Relaxed structures: I41/amd YSi2(001) on P-4m2 InGaAs2(100) [zincblende (110)]

3 cells of YSi2(001) on 2 of InGaAs2(100), with [010] along [010]; the film is strained by +4.5% and +0.0% in the plane and −3.3% along its normal. The learned potential PET-MAD placed the film on the substrate, for up to three pairs of terminations. DFT then relaxed up to 6 Å on each side of the interface, with the rest of the substrate held and the rest of the film rigid, and the same atoms of each slab alone.

The interface (24 As, 12 Ga, 12 In, 24 Si and 12 Y atoms), relaxed in r2SCAN+rVV10:
84
Lattice="4.1287 0 0 0 11.8581 0 0 0 51.2" pbc="T T F"
As 2.058 4.101 6.862
As 2.058 10.031 6.862
In 4.123 5.509 7.5
In 4.123 11.438 7.5
As 0 1.605 9.109
Ga 2.066 2.978 9.062
As 0 7.534 9.109
Ga 2.066 8.907 9.062
As 2.065 4.307 11.178
In 0.001 5.923 11.201
As 2.065 10.236 11.178
In 0.001 11.852 11.201
As 0 1.602 13.25
Ga 2.064 2.965 13.25
As 0 7.531 13.25
Ga 2.064 8.893 13.25
In 0 0 15.314
As 2.064 4.327 15.314
In 0 5.929 15.314
As 2.064 10.256 15.314
As 0 1.602 17.379
Ga 2.064 2.965 17.379
As 0 7.531 17.379
Ga 2.064 8.893 17.379
In 0 0 19.443
As 2.064 4.327 19.443
In 0 5.929 19.443
As 2.064 10.256 19.443
As 0 1.602 21.507
Ga 2.064 2.965 21.507
As 0 7.531 21.507
Ga 2.064 8.893 21.507
In 0 0 23.572
As 2.064 4.327 23.572
In 0 5.929 23.572
As 2.064 10.256 23.572
Ga 2.057 2.93 25.611
Ga 2.066 8.896 25.592
As 4.118 1.564 25.69
As 0.005 7.539 25.651
As 2.088 4.397 27.578
As 2.01 10.247 27.645
In 0.012 5.966 27.749
In 4.071 11.842 27.812
Ga 2.003 8.677 29.519
Ga 2.096 3.159 29.667
As 0.085 1.744 29.837
As 4.036 7.351 29.934
Si 1.503 10.117 31.351
Si 1.575 4.658 31.61
Si 1.54 0.559 31.706
Y 3.662 2.542 32.789
Y 3.722 6.483 32.778
Y 3.665 10.632 33.2
Si 1.596 8.602 33.297
Si 1.667 4.537 33.911
Si 1.587 0.56 34.04
Si 1.586 2.562 35.149
Si 1.633 6.621 35.068
Si 1.608 10.274 35.151
Y 3.692 4.498 36.277
Y 3.693 8.377 36.302
Y 3.684 0.511 36.352
Si 1.627 2.477 37.427
Si 1.627 6.43 37.427
Si 1.627 10.383 37.427
Si 3.692 2.479 38.546
Si 3.692 6.431 38.546
Si 3.692 10.384 38.546
Y 1.622 0.5 39.702
Y 1.622 4.453 39.702
Y 1.622 8.405 39.702
Si 3.688 2.475 40.838
Si 3.688 6.428 40.838
Si 3.688 10.38 40.838
Si 3.694 0.5 42.081
Si 3.694 4.453 42.081
Si 3.694 8.405 42.081
Y 1.629 2.478 43.251
Y 1.629 6.431 43.251
Y 1.629 10.383 43.251
Si 3.691 0.498 44.357
Si 3.691 4.451 44.357
Si 3.691 8.403 44.357

The strained slab of I41/amd YSi2(001) alone (24 Si and 12 Y atoms), relaxed in r2SCAN+rVV10:
36
Lattice="4.1287 0 0 0 11.8581 0 0 0 25.92" pbc="T T F"
Si 1.595 0.563 6.633
Si 1.595 4.516 6.633
Si 1.595 8.469 6.633
Y 3.658 2.539 7.747
Y 3.658 6.492 7.747
Y 3.658 10.445 7.747
Si 1.593 0.563 8.889
Si 1.593 4.516 8.889
Si 1.592 8.468 8.889
Si 1.597 2.539 10.124
Si 1.597 6.492 10.124
Si 1.597 10.445 10.124
Y 3.661 0.563 11.293
Y 3.661 4.516 11.293
Y 3.661 8.468 11.293
Si 1.597 2.539 12.397
Si 1.597 6.491 12.397
Si 1.597 10.444 12.397
Si 3.661 2.54 13.517
Si 3.661 6.493 13.517
Si 3.661 10.445 13.517
Y 1.592 0.561 14.673
Y 1.592 4.514 14.673
Y 1.592 8.467 14.673
Si 3.658 2.536 15.809
Si 3.658 6.489 15.809
Si 3.658 10.442 15.809
Si 3.663 0.561 17.052
Si 3.663 4.514 17.052
Si 3.663 8.467 17.052
Y 1.598 2.539 18.222
Y 1.598 6.492 18.222
Y 1.598 10.445 18.222
Si 3.661 0.559 19.328
Si 3.661 4.512 19.328
Si 3.661 8.465 19.328

The interface (24 As, 12 Ga, 12 In, 24 Si and 12 Y atoms), relaxed in r2SCAN+rVV10:
84
Lattice="4.1287 0 0 0 11.8581 0 0 0 51.2" pbc="T T F"
As 4.125 1.472 6.76
As 4.125 7.401 6.76
Ga 2.061 2.571 7.528
Ga 2.061 8.5 7.528
In 0.001 0.029 8.994
In 0.001 5.958 8.994
As 2.063 4.346 9.189
As 2.063 10.274 9.189
As 0.002 1.565 11.165
Ga 2.066 2.944 11.23
As 0.002 7.494 11.165
Ga 2.066 8.873 11.23
In 0 0 13.266
As 2.064 4.327 13.266
In 0 5.929 13.266
As 2.064 10.256 13.266
As 0 1.602 15.33
Ga 2.064 2.965 15.33
As 0 7.531 15.33
Ga 2.064 8.893 15.33
In 0 0 17.395
As 2.064 4.327 17.395
In 0 5.929 17.395
As 2.064 10.256 17.395
As 0 1.602 19.459
Ga 2.064 2.965 19.459
As 0 7.531 19.459
Ga 2.064 8.893 19.459
In 0 0 21.523
As 2.064 4.327 21.523
In 0 5.929 21.523
As 2.064 10.256 21.523
As 0 1.602 23.588
Ga 2.064 2.965 23.588
As 0 7.531 23.588
Ga 2.064 8.893 23.588
In 0.001 5.856 25.631
As 2.055 10.357 25.569
In 4.122 0.078 25.713
As 2.069 4.254 25.687
Ga 1.995 8.915 27.514
As 4.07 7.6 27.558
Ga 2.122 2.978 27.84
As 0.056 1.583 27.895
As 1.948 4.706 29.576
As 2.129 10.07 29.691
In 4.059 6.504 29.91
In 0.114 0.015 30.002
Si 2.202 8.281 31.275
Si 3.071 4.421 31.636
Si 2.429 0.77 31.815
Y 0.458 10.52 32.944
Y 0.487 2.546 33.032
Y 0.395 6.601 32.992
Si 2.495 8.551 33.596
Si 2.424 4.647 33.925
Si 2.571 0.574 34.084
Si 2.519 6.703 35.13
Si 2.531 10.36 35.145
Si 2.543 2.655 35.19
Y 0.483 0.588 36.349
Y 0.431 4.609 36.324
Y 0.462 8.513 36.328
Si 2.517 2.586 37.467
Si 2.517 6.539 37.467
Si 2.517 10.492 37.467
Si 0.453 2.587 38.586
Si 0.453 6.54 38.586
Si 0.453 10.493 38.586
Y 2.512 0.609 39.742
Y 2.512 4.562 39.742
Y 2.512 8.514 39.742
Si 0.45 2.584 40.878
Si 0.45 6.537 40.878
Si 0.45 10.489 40.878
Si 0.455 0.609 42.121
Si 0.455 4.562 42.121
Si 0.455 8.514 42.121
Y 2.519 2.587 43.291
Y 2.519 6.54 43.291
Y 2.519 10.492 43.291
Si 0.452 0.607 44.397
Si 0.452 4.56 44.397
Si 0.452 8.512 44.397
